Relaxed structures from a DFT study of these cases:
- an O vacancy with 2 N in place of 2 O beside it near the interface of amorphous Al2O3 on amorphous InGaZnO4
- an O vacancy near the interface of amorphous Al2O3 on amorphous InGaZnO4

They can include metastable forms and reference structures, such as a clean host or a free molecule. Learned potentials proposed many of the starting structures, and made any amorphous part.

A periodic cell (Al52Ga20In20N2O155Zn20, charge +4, net moment 2 μB), relaxed in r2SCAN:
269
Lattice="11 0 0 0 11 0 0 0 25.6374" pbc="T T T"
O 7.581 9.521 0.202
O 0.277 9.941 0.237
Ga 8.319 3.768 0.299
In 2.595 3.956 0.517
O 5.695 7.216 0.646
Zn 7.005 0.295 0.735
Zn 3.582 0.532 0.678
In 9.405 9.118 1.028
Ga 5.704 5.325 1.058
O 8.999 5.337 1.077
In 3.586 7.53 1.089
O 5.859 3.258 1.169
In 10.965 6.167 1.162
O 1.407 7.745 1.153
O 3.854 5.393 1.369
O 9.085 2.668 1.607
Zn 10.979 2.922 1.627
O 3.12 2.184 1.681
O 3.281 9.898 1.712
O 0.417 0.996 1.751
Zn 1.411 9.661 1.858
O 0.937 4.484 2.172
O 5.774 0.303 2.384
O 8.703 10.678 2.404
Ga 5.683 2.14 2.542
O 9.558 7.587 2.52
O 6.379 5.608 2.856
Zn 8.415 5.847 2.892
Ga 10.279 0.373 3.03
O 4.257 7.738 3.108
Ga 2.79 2.031 3.459
Zn 8.767 2.932 3.472
O 0.271 9.763 3.472
In 4.168 9.919 3.596
O 0.91 6.728 3.704
O 7.066 2.157 3.807
O 4.533 2.739 3.897
Zn 4.898 4.756 3.876
Ga 1.236 4.895 3.968
Ga 10.608 8.016 3.975
Zn 2.747 7.145 4.141
In 7.283 10.948 4.08
O 9.339 4.587 4.225
In 5.991 7.364 4.282
O 1.589 3.039 4.37
O 2.84 0.467 4.455
O 10.017 1.506 4.464
O 3.132 5.244 4.553
O 5.925 9.44 4.558
O 7.887 6.949 4.992
Zn 1.396 10.159 5.032
O 2.783 8.83 5.083
Ga 5.776 2.509 5.417
O 8.642 10.048 5.437
O 6.14 4.334 5.478
Zn 0.06 2.942 5.624
O 10.6 8.177 5.795
O 0.776 4.91 5.91
In 8.255 5.039 5.908
O 6.67 1.01 5.968
O 5.043 6.868 6.147
In 2.732 4.052 6.296
In 9.624 0.562 6.402
O 4.187 2.426 6.546
Zn 2.807 0.953 6.611
In 8.582 8.25 6.565
Zn 0.229 6.546 6.716
O 0.623 10.751 6.712
In 3.706 8.237 6.853
O 1.502 2.495 7.113
O 9.721 2.621 7.058
O 4.124 10.4 7.086
Zn 5.663 5.37 7.245
O 9.343 6.337 7.368
In 6.313 10.835 7.593
O 1.627 7.676 7.656
O 7.401 4.444 7.752
Ga 0.658 9.276 7.83
O 7.025 8.858 7.855
O 3.937 4.533 8.012
O 8.39 0.433 8.148
Ga 4.326 2.615 8.482
In 8.035 2.563 8.47
O 6.031 1.896 8.655
In 0.227 3.027 8.71
O 10.038 9.059 8.753
O 4.049 8.358 8.949
Ga 3.703 10.3 8.905
O 3.198 1.173 8.973
Zn 8.523 5.518 8.972
O 1.835 9.85 9.232
O 5.838 6.043 9.332
In 6.151 8.08 9.547
O 9.412 3.817 9.624
Zn 2.162 7.781 9.693
O 5.452 10.464 9.712
Ga 4.285 5.191 9.752
O 10.785 1.301 9.893
Zn 1.556 0.604 9.997
O 1.604 3.95 10.012
In 9.29 10.86 9.963
O 4.406 3.392 10.33
O 8.311 6.939 10.298
Ga 9.915 7.898 10.252
Zn 6.066 1.329 10.545
O 0.478 7.004 10.529
O 7.998 1.444 10.651
O 3.21 6.336 10.719
Ga 2.79 3.051 11.2
O 9.635 9.363 11.422
In 9.327 2.763 11.543
Zn 4.584 10.206 11.521
In 1.054 5.318 11.633
O 2.171 1.392 11.66
O 5.698 8.534 11.668
O 3.025 9.1 11.673
Ga 4.144 7.449 11.883
Zn 7.634 6.045 11.95
O 5.116 0.909 12.183
O 0.004 3.566 12.333
O 8.049 4.236 12.49
O 2.722 4.254 12.593
O 5.662 6.26 12.718
O 10.023 1.046 12.925
Ga 0.914 1.26 12.972
O 8.218 7.628 13.229
Ga 9.632 8.875 13.217
Ga 2.133 9.041 13.3
Zn 4.052 5.258 13.402
O 3.229 7.25 13.476
Ga 6.41 7.984 13.479
O 0.405 8.269 13.57
O 0.319 5.61 13.691
Ga 5.598 0.566 13.85
O 1.52 10.745 13.872
Al 0.076 3.917 14.127
N 6.428 9.913 14.121
Al 7.89 4.036 14.198
O 0.922 2.372 14.418
O 6.666 2.681 14.371
Al 0.511 6.944 14.761
O 9.326 9.833 14.821
O 9.417 3.453 14.884
In 9.776 0.996 14.997
N 5.632 2.088 14.987
O 7.465 5.522 15.034
O 3.184 9.238 14.977
Al 3.663 7.522 15.297
O 5.687 7.529 15.268
O 4.118 5.662 15.358
Al 2.078 10.477 15.597
O 1.974 6.805 15.711
Al 7.404 9.967 15.706
O 3.075 3.454 15.834
Al 5.828 5.736 15.829
O 10.14 7.252 15.846
O 0.661 4.27 16.013
Al 1.489 2.533 16.134
Al 2.428 5.089 16.108
Al 8.526 6.535 16.201
O 8.106 0.442 16.26
O 2.402 1.039 16.262
O 0.599 9.738 16.336
O 8.046 8.4 16.403
Al 9.97 8.965 16.398
Al 4.61 2.913 16.456
O 10.698 1.875 16.661
O 5.793 9.758 16.706
Al 9.854 3.54 16.774
O 5.795 4.185 16.77
Al 6.322 8.076 17.055
O 8.975 5.104 17.162
O 8.11 2.82 17.339
O 6.826 6.364 17.326
O 4.142 7.745 17.31
O 2.877 10.201 17.615
Al 7.329 4.341 17.676
Al 4.393 9.469 17.822
Al 7.943 1.173 17.864
O 4.438 1.933 17.865
O 2.587 5.283 17.855
Al 1.169 9.648 18.047
Al 2.749 1.099 18.142
O 1.671 2.638 18.068
Al 2.862 6.944 18.368
O 10.203 9.124 18.352
O 10.405 3.532 18.545
O 1.46 7.998 18.511
O 6.546 0.481 18.664
Al 10.974 1.802 18.676
Al 1.258 4.338 18.707
O 0.989 0.234 18.805
O 9.398 0.826 18.8
O 0.194 5.768 18.838
O 6.719 8.429 18.773
Al 9.546 5.071 19.236
Al 10.806 7.444 19.234
Al 7.299 6.781 19.272
O 9.04 6.884 19.255
O 7.544 4.816 19.359
Al 5.215 1.525 19.478
O 4.613 9.407 19.626
Al 9.537 10.286 19.635
O 3.455 0.93 19.844
Al 6.433 9.959 19.856
O 3.531 6.766 19.973
O 0.538 1.931 20.443
O 6.07 2.832 20.433
O 1.939 4.283 20.383
O 5.998 6.395 20.407
O 8.071 10.116 20.505
Al 1.038 0.212 20.728
Al 4.902 7.791 20.784
O 2.151 9.801 20.823
O 5.647 0.386 20.899
Al 6.181 4.633 20.856
O 9.834 4.768 20.952
O 0.198 7.509 20.952
O 10.536 10.323 21.033
Al 3.833 10.525 20.959
Al 3.01 5.513 21.114
Al 1.342 3.025 21.51
O 6.248 8.815 21.473
O 4.424 4.575 21.657
Al 6.658 1.692 21.845
Al 0.116 5.83 21.846
Al 1.728 8.22 21.784
O 3.658 8.286 22.018
O 8.321 2.373 22.25
O 1.876 6.327 22.186
Al 7.646 9.641 22.17
O 7.244 4.879 22.324
Al 8.935 4.233 22.412
O 1.036 0.482 22.526
O 2.725 2.468 22.514
O 0.471 4.013 22.649
O 3.919 10.975 22.761
Al 4.17 3.38 22.947
Al 10.652 10.256 22.868
O 7.044 0.133 23.02
O 9.12 9.101 22.995
O 5.648 2.425 23.133
O 9.825 5.984 23.09
Al 2.503 0.864 23.322
O 0.816 8.883 23.271
O 5.056 6.469 23.577
Al 6.611 5.791 23.721
Al 4.174 7.939 23.655
Al 9.305 7.488 23.785
Al 5.398 10.865 23.763
Al 8.745 1.748 23.876
O 10.043 0.56 24.176
O 9.358 3.572 24.213
O 7.604 7.203 24.202
O 5.386 9.156 24.247
Al 0.144 3.963 24.35
O 4.082 3.491 24.707
O 2.861 8.092 24.792
O 2.174 0.534 24.977
Al 5.744 2.666 25.031
Al 1.07 8.424 25.02
O 6.715 4.641 25.104
O 7.535 1.989 25.18
O 1.037 5.182 25.224
O 10.301 7.687 25.238
Al 6.571 8.255 25.207
O 5.235 0.836 25.256
O 0.636 2.602 25.357
Al 0.469 0.768 25.505

A periodic cell (Al52Ga20In20N2O155Zn20, charge +2), relaxed in r2SCAN:
269
Lattice="11 0 0 0 11 0 0 0 25.6374" pbc="T T T"
O 7.588 9.515 0.201
O 0.288 9.934 0.239
Ga 8.316 3.77 0.308
In 2.59 3.948 0.507
Zn 6.987 0.29 0.694
Zn 3.591 0.52 0.672
O 5.715 7.215 0.669
In 9.411 9.103 1.041
Ga 5.701 5.32 1.075
O 8.991 5.33 1.114
In 3.589 7.525 1.081
O 1.401 7.731 1.147
O 5.855 3.247 1.17
In 10.961 6.157 1.185
O 3.848 5.394 1.331
O 9.082 2.655 1.601
Zn 10.976 2.903 1.623
O 3.323 9.836 1.645
O 0.428 0.985 1.747
O 3.12 2.183 1.652
Zn 1.445 9.645 1.853
O 0.94 4.458 2.174
O 5.802 0.29 2.344
O 8.753 10.643 2.423
Ga 5.724 2.122 2.549
O 9.58 7.569 2.537
O 6.373 5.564 2.874
Ga 10.33 0.332 3.049
Zn 8.419 5.827 2.951
O 4.264 7.688 3.103
Ga 2.806 1.997 3.432
Zn 8.787 2.888 3.479
O 0.324 9.732 3.481
In 4.209 9.868 3.551
O 0.936 6.691 3.699
O 7.092 2.112 3.814
O 4.549 2.693 3.896
Zn 4.93 4.706 3.934
Ga 1.26 4.851 3.971
Ga 10.648 7.992 3.988
In 7.325 10.915 4.08
Zn 2.772 7.105 4.174
O 2.876 0.381 4.28
O 9.328 4.537 4.255
In 5.987 7.321 4.311
O 1.604 2.981 4.369
O 10.038 1.463 4.472
O 5.978 9.391 4.486
O 3.143 5.189 4.556
O 7.88 6.869 5.014
Zn 1.504 10.168 5.018
O 2.843 8.795 5.086
Ga 5.728 2.423 5.452
O 6.134 4.244 5.522
O 8.656 10.004 5.465
Zn 0.05 2.911 5.636
O 10.58 8.107 5.8
O 6.621 0.914 5.94
O 0.773 4.843 5.884
In 8.252 4.96 5.958
O 5.021 6.815 6.15
In 2.73 3.973 6.297
In 9.677 0.5 6.425
O 4.143 2.323 6.575
In 8.592 8.185 6.601
Zn 0.225 6.465 6.729
O 0.69 10.689 6.697
Zn 2.702 0.868 6.92
In 3.648 8.14 6.915
O 1.469 2.46 7.143
O 9.7 2.564 7.059
O 4.141 10.31 7.139
Zn 5.66 5.345 7.281
O 9.342 6.252 7.393
O 1.633 7.575 7.562
In 6.329 10.719 7.568
O 7.382 4.386 7.807
Ga 0.676 9.148 7.787
O 6.999 8.74 7.854
O 3.933 4.488 7.979
O 8.394 0.354 8.13
Ga 4.362 2.545 8.512
In 8.035 2.496 8.5
O 6.035 1.748 8.647
O 10.04 8.976 8.7
In 0.242 2.982 8.767
O 3.229 1.072 8.995
Zn 8.497 5.481 9.035
O 4.023 8.271 9.007
Ga 3.765 10.197 8.973
O 1.843 9.785 9.129
O 5.784 6.003 9.331
O 9.431 3.78 9.614
In 6.114 8.024 9.618
Ga 4.203 5.163 9.727
O 10.869 1.199 9.832
O 5.54 10.245 9.793
In 9.323 10.843 9.944
O 1.63 3.976 9.993
Zn 1.598 0.389 10.143
Zn 2.25 7.977 10.11
O 4.383 3.36 10.277
O 8.281 6.932 10.335
Ga 9.916 7.861 10.251
Zn 6.126 1.13 10.534
O 8.04 1.463 10.591
O 0.507 7.03 10.573
O 3.223 6.285 10.819
Ga 2.769 3.02 11.168
O 9.658 9.366 11.377
O 2.758 9.402 11.547
In 9.332 2.814 11.564
O 2.118 1.404 11.663
In 1.167 5.356 11.681
Zn 4.558 10.017 11.672
O 5.56 8.25 11.918
O 5.03 0.841 12.042
Zn 7.55 6.135 12.122
Ga 4.343 6.769 12.248
O 0.049 3.622 12.312
O 8.171 4.327 12.474
O 2.823 4.185 12.589
O 5.615 5.564 12.744
O 9.992 1.148 12.892
Ga 0.883 1.301 12.986
O 8.152 7.779 13.224
Ga 9.653 8.959 13.199
Ga 2.127 9.088 13.249
O 3.144 7.402 13.425
Zn 4.461 4.093 13.534
O 0.399 8.283 13.518
Ga 6.503 8.565 13.59
Ga 5.699 0.906 13.719
O 0.383 5.644 13.717
O 1.448 10.778 13.868
Al 0.082 3.96 14.113
N 6.572 10.356 14.105
Al 7.898 4.05 14.16
O 0.929 2.428 14.412
O 6.865 2.622 14.435
N 5.333 2.579 14.559
O 9.489 9.945 14.742
Al 0.493 7.017 14.762
O 9.439 3.501 14.871
In 9.681 1.06 14.972
O 7.489 5.576 14.974
O 3.121 9.278 15.003
Al 3.614 7.552 15.206
O 5.665 7.647 15.161
O 4.088 5.742 15.326
Al 2.012 10.519 15.562
Al 5.812 5.815 15.676
O 1.94 6.868 15.735
O 3.052 3.498 15.817
O 10.085 7.354 15.813
Al 7.132 10.19 15.808
O 0.647 4.306 16.039
Al 1.471 2.574 16.127
Al 2.454 5.154 16.065
Al 8.486 6.617 16.152
O 2.373 1.068 16.251
Al 4.644 2.969 16.332
O 7.965 8.561 16.317
Al 9.88 9.099 16.321
O 8.216 0.389 16.406
O 0.564 9.788 16.357
O 10.678 1.915 16.657
Al 9.875 3.605 16.747
O 5.803 4.267 16.694
O 5.684 9.824 16.814
Al 6.274 8.14 17.034
O 8.977 5.176 17.132
O 6.836 6.447 17.244
O 8.119 2.884 17.341
O 4.146 7.771 17.331
Al 7.32 4.417 17.6
O 2.833 10.267 17.673
O 4.483 1.99 17.778
O 2.575 5.315 17.834
Al 7.994 1.256 17.916
Al 4.307 9.474 17.855
Al 1.124 9.697 18.042
Al 2.784 1.153 18.084
O 1.673 2.663 18.069
Al 2.838 6.976 18.334
O 10.176 9.175 18.372
O 10.418 3.59 18.534
O 1.453 8.054 18.525
O 6.581 0.551 18.674
Al 10.986 1.85 18.674
Al 1.246 4.386 18.669
O 0.935 0.256 18.846
O 0.191 5.826 18.84
O 6.712 8.462 18.769
O 9.404 0.927 18.897
Al 9.538 5.123 19.199
Al 7.287 6.824 19.243
Al 10.787 7.506 19.218
O 7.509 4.877 19.305
O 9.027 6.924 19.264
Al 5.239 1.589 19.417
O 4.604 9.447 19.648
Al 9.546 10.342 19.641
O 3.49 1.006 19.789
Al 6.434 9.999 19.829
O 3.516 6.806 19.949
O 6.075 2.88 20.418
O 1.929 4.324 20.362
O 5.993 6.444 20.404
O 0.542 1.971 20.457
O 8.068 10.14 20.497
Al 1.012 0.247 20.737
Al 6.182 4.68 20.825
Al 4.886 7.839 20.763
O 5.646 0.438 20.881
O 9.814 4.802 20.925
O 0.189 7.558 20.946
O 2.17 9.867 20.855
Al 3.843 10.62 20.924
Al 3 5.555 21.086
O 10.521 10.349 21.062
Al 1.346 3.074 21.496
O 6.23 8.856 21.482
O 4.414 4.616 21.642
Al 6.651 1.73 21.823
Al 0.096 5.869 21.81
Al 1.729 8.252 21.777
O 3.643 8.257 22.026
O 8.321 2.393 22.243
O 1.853 6.342 22.169
Al 7.644 9.664 22.154
O 7.242 4.9 22.31
Al 8.939 4.254 22.393
O 1.02 0.51 22.547
O 2.723 2.498 22.505
O 0.442 4.028 22.638
O 3.921 0.007 22.743
Al 4.171 3.415 22.93
Al 10.646 10.27 22.879
O 7.041 0.154 23.013
O 9.105 9.115 23
O 5.654 2.466 23.118
O 9.815 6.005 23.071
Al 2.5 0.889 23.316
O 0.809 8.895 23.276
O 5.055 6.46 23.623
Al 6.614 5.788 23.724
Al 4.168 7.927 23.654
Al 5.395 10.861 23.741
Al 9.297 7.502 23.78
Al 8.736 1.758 23.868
O 10.027 0.564 24.188
O 9.348 3.587 24.214
O 7.603 7.2 24.207
Al 0.135 3.964 24.342
O 5.376 9.155 24.252
O 4.078 3.499 24.694
O 2.85 8.074 24.784
O 2.18 0.541 24.971
Al 5.739 2.675 25.02
Al 1.065 8.414 25.019
O 6.717 4.637 25.108
O 5.23 0.842 25.226
O 7.529 1.992 25.173
O 1.02 5.178 25.23
O 10.292 7.683 25.238
Al 6.567 8.251 25.21
O 0.627 2.597 25.345
Al 0.473 0.762 25.502

A periodic cell (Al52Ga20In20N2O155Zn20, charge +3, net moment 1 μB), relaxed in r2SCAN:
269
Lattice="11 0 0 0 11 0 0 0 25.6374" pbc="T T T"
Ga 8.255 3.734 0.083
O 7.547 9.479 0.175
O 0.26 9.906 0.183
In 2.568 3.976 0.48
Zn 6.878 0.192 0.734
Zn 3.527 0.551 0.678
O 5.696 7.202 0.658
In 9.385 9.094 0.995
O 5.788 3.241 1.128
Ga 5.673 5.311 1.066
In 3.581 7.529 1.075
O 1.397 7.73 1.127
O 8.97 5.204 1.151
In 10.984 6.149 1.193
O 3.824 5.403 1.313
Zn 0.08 2.895 1.603
O 9.12 2.999 1.604
O 0.265 0.976 1.658
O 3.043 2.198 1.659
O 3.282 9.882 1.678
Zn 1.411 9.644 1.793
O 0.943 4.497 2.16
O 5.75 0.301 2.376
O 8.691 10.653 2.353
Ga 5.725 2.147 2.527
O 9.583 7.518 2.475
O 6.365 5.575 2.848
Ga 10.278 0.292 3.028
Zn 8.373 5.849 3.008
O 4.259 7.71 3.099
O 0.302 9.72 3.427
Ga 2.834 2.054 3.458
Zn 8.844 2.921 3.551
In 4.171 9.89 3.564
O 7.131 2.141 3.735
O 0.975 6.689 3.691
O 4.583 2.72 3.885
Ga 10.643 7.954 3.936
Zn 4.963 4.732 3.965
Ga 1.284 4.85 3.992
In 7.304 10.916 4.058
O 1.494 2.974 4.234
Zn 2.802 7.104 4.214
O 9.362 4.601 4.25
In 5.969 7.36 4.333
O 2.868 0.454 4.405
O 10.001 1.46 4.409
O 5.928 9.435 4.529
O 3.169 5.175 4.571
O 7.883 6.915 4.966
Zn 1.419 10.103 5.024
O 2.858 8.839 5.081
Ga 5.875 2.493 5.425
O 8.679 9.969 5.354
O 6.236 4.316 5.496
Zn 0.203 2.854 5.674
O 10.601 8.098 5.728
O 6.786 0.976 5.91
O 0.87 4.857 5.94
In 8.289 5.03 5.963
O 5.01 6.858 6.168
In 9.645 0.474 6.352
Zn 2.991 0.951 6.446
O 4.324 2.41 6.527
In 2.84 4.12 6.454
In 8.629 8.214 6.572
O 0.602 10.677 6.647
Zn 0.302 6.529 6.717
In 3.701 8.265 6.923
O 1.69 2.371 7.021
O 9.882 2.478 7.058
O 4.19 10.491 7.149
O 9.401 6.313 7.347
Zn 5.7 5.437 7.389
O 1.682 7.694 7.566
In 6.417 10.82 7.577
O 7.499 4.395 7.818
O 7.039 8.822 7.818
Ga 0.749 9.278 7.852
O 4.094 4.509 8.046
O 8.498 0.347 8.129
In 8.198 2.513 8.487
Ga 4.569 2.703 8.459
O 6.197 1.787 8.563
In 0.443 2.682 8.713
O 10.142 9.014 8.759
Zn 8.686 5.481 9.008
O 4.074 8.45 8.976
Ga 3.803 10.48 8.98
O 1.963 9.948 9.111
O 3.471 1.357 9.331
O 6.031 6.159 9.284
O 9.671 3.739 9.527
In 6.088 8.195 9.589
O 5.579 10.364 9.809
O 1.824 3.718 9.851
O 0.03 1.069 9.983
Zn 2.422 7.97 9.963
In 9.382 10.841 9.972
O 4.841 3.345 10.318
Ga 10.139 7.862 10.273
Ga 4.96 5.175 10.425
O 8.601 6.862 10.357
Zn 6.208 1.347 10.517
O 0.762 7.062 10.513
Zn 1.598 0.067 10.616
O 8.173 1.526 10.572
O 3.427 6.325 10.787
Ga 3.087 2.733 10.88
In 1.543 5.247 11.296
O 9.835 9.364 11.424
In 9.467 2.962 11.508
O 2.735 9.543 11.606
Zn 4.571 10.228 11.743
O 2.247 1.387 11.847
Zn 7.706 6.157 11.992
O 5.516 8.478 12.032
O 5.324 0.927 12.128
O 5.727 5.76 12.088
O 3.031 4.035 12.284
O 10.959 4.278 12.251
Ga 4.35 6.952 12.305
O 8.111 4.303 12.392
O 10.136 1.447 12.904
Ga 0.964 1.334 13.13
O 8.173 7.755 13.214
Ga 9.709 8.879 13.214
Ga 2.118 9.109 13.306
O 3.129 7.456 13.495
O 0.418 8.174 13.593
Ga 6.545 8.521 13.627
Ga 6.071 1.171 13.774
Zn 3.351 3.184 13.9
Al 0.165 4.16 13.977
O 1.309 10.755 13.957
Al 8 3.977 14.088
O 7.581 2.216 14.193
N 6.62 10.353 14.233
O 1.191 2.738 14.311
O 1.119 5.531 14.433
O 9.351 9.97 14.651
N 4.783 2.113 14.76
O 9.613 3.904 14.827
In 9.357 1.13 14.861
O 7.351 5.461 14.915
Al 0.577 7.105 15.007
O 3.126 9.374 15.009
O 5.625 7.649 15.108
Al 3.621 7.635 15.284
O 3.991 5.824 15.372
Al 1.94 10.52 15.649
Al 5.701 5.705 15.669
O 10.006 7.372 15.821
O 2.929 3.577 15.898
Al 2.302 5.27 16.002
Al 7.122 10.106 15.979
Al 8.398 6.562 16.108
O 1.983 7.161 16.078
Al 1.327 2.601 16.199
O 2.268 1.11 16.268
O 7.867 8.464 16.313
Al 9.73 9.176 16.335
O 10.556 1.946 16.382
Al 4.463 2.886 16.442
O 0.453 9.769 16.371
O 8.365 0.104 16.617
O 5.712 4.131 16.622
O 0.609 4.289 16.573
Al 9.852 3.635 16.727
O 5.612 9.823 16.806
Al 6.107 8.065 17.037
O 8.848 5.138 17.122
O 8.016 2.777 17.2
O 6.687 6.373 17.204
O 4.168 7.829 17.329
Al 7.234 4.314 17.548
O 2.712 10.245 17.646
O 2.574 5.331 17.813
O 4.309 1.955 17.894
Al 4.232 9.53 17.865
Al 7.966 1.211 17.951
Al 0.98 9.662 18.071
Al 2.626 1.107 18.169
O 1.514 2.564 18.155
Al 2.739 7.013 18.214
O 10.075 9.154 18.398
Al 1.153 4.405 18.463
O 10.197 3.493 18.57
O 1.35 8.05 18.596
O 6.501 0.54 18.677
O 6.629 8.425 18.75
O 0.069 5.781 18.832
O 0.841 0.226 18.901
Al 10.897 1.872 18.875
O 9.342 0.938 18.986
Al 9.437 5.056 19.22
Al 7.194 6.768 19.194
Al 10.679 7.458 19.227
O 7.386 4.8 19.261
O 8.922 6.861 19.277
Al 5.123 1.532 19.46
O 4.548 9.46 19.64
Al 9.494 10.32 19.667
Al 6.378 9.968 19.829
O 3.388 0.917 19.87
O 3.467 6.835 19.86
O 1.859 4.3 20.248
O 5.967 2.858 20.399
O 5.933 6.42 20.392
O 8.007 10.105 20.497
O 0.47 1.92 20.586
Al 4.821 7.809 20.711
Al 0.958 0.195 20.802
Al 6.099 4.661 20.779
O 5.618 0.411 20.927
O 9.727 4.726 20.941
Al 2.936 5.535 20.939
O 0.075 7.517 20.95
O 2.081 9.799 20.865
Al 3.755 10.515 20.979
O 10.45 10.319 21.098
Al 1.343 3.109 21.453
O 6.166 8.836 21.473
O 4.335 4.6 21.591
Al 1.653 8.182 21.732
Al 6.558 1.769 21.757
Al 0.045 5.821 21.781
O 3.61 8.274 21.989
O 1.83 6.326 22.069
Al 7.601 9.595 22.14
O 8.223 2.323 22.243
O 7.158 4.844 22.277
Al 8.848 4.18 22.392
O 2.68 2.462 22.475
O 0.986 0.399 22.615
O 0.484 4.071 22.612
O 3.873 10.974 22.773
Al 4.107 3.409 22.893
Al 10.601 10.18 22.891
O 9.798 5.995 23.048
O 9.048 9.06 23.002
O 7.087 0.119 23.095
O 5.583 2.418 23.11
Al 2.458 0.88 23.328
O 0.742 8.787 23.264
O 5.011 6.455 23.606
Al 4.131 7.925 23.613
Al 6.561 5.77 23.672
Al 5.357 10.846 23.741
Al 8.448 1.373 23.755
Al 9.278 7.457 23.768
O 9.917 0.459 24.163
O 9.301 3.689 24.151
O 7.576 7.149 24.194
O 5.36 9.138 24.22
Al 0.08 3.981 24.293
O 4.023 3.482 24.663
O 2.84 8.083 24.775
O 2.132 0.568 24.989
Al 5.663 2.65 25.006
Al 1.046 8.369 24.996
O 6.662 4.626 25.066
O 5.196 0.815 25.236
O 7.502 1.963 25.174
O 0.988 5.169 25.214
Al 6.536 8.211 25.171
O 0.526 2.585 25.282
O 10.244 7.628 25.258
Al 0.386 0.752 25.426
